Relaxed crystal structures

FeCo4Ni (P4/mmm), relaxed in r2SCAN:
{"group": "P4/mmm", "cell": {"a": 2.882, "c": 7.966}, "sites": [["Fe", "1a", 0, 0, 0], ["Co", "2g", 0, 0, 0.3423], ["Co", "2h", 0.5, 0.5, 0.1745], ["Ni", "1d", 0.5, 0.5, 0.5]]}

FeCoNi4 (C2/m), relaxed in r2SCAN:
{"group": "C2/m", "cell": {"a": 4.285, "b": 7.442, "c": 4.285, "beta": 109.67}, "sites": [["Fe", "2a", 0, 0, 0], ["Co", "2d", 0, 0.5, 0.5], ["Ni", "4g", 0, 0.3342, 0], ["Ni", "4h", 0, 0.1684, 0.5]]}

FeNi4Cu (C2/m), relaxed in r2SCAN:
{"group": "C2/m", "cell": {"a": 4.275, "b": 7.507, "c": 4.273, "beta": 108.26}, "sites": [["Fe", "2a", 0, 0, 0], ["Cu", "2d", 0, 0.5, 0.5], ["Ni", "4g", 0, 0.3336, 0], ["Ni", "4h", 0, 0.1685, 0.5]]}

FeCo4Ni (P-6), relaxed in r2SCAN:
{"group": "P-6", "cell": {"a": 4.311, "c": 4.026}, "sites": [["Fe", "1a", 0, 0, 0], ["Ni", "1c", "1/3", "2/3", 0], ["Co", "1e", "2/3", "1/3", 0], ["Co", "3k", 0.3396, 0.0013, 0.5]]}

MnFeNi4 (C2/m), relaxed in r2SCAN:
{"group": "C2/m", "cell": {"a": 4.24, "b": 7.745, "c": 4.235, "beta": 104.1}, "sites": [["Fe", "2a", 0, 0, 0], ["Mn", "2d", 0, 0.5, 0.5], ["Ni", "4g", 0, 0.3318, 0], ["Ni", "4h", 0, 0.1645, 0.5]]}
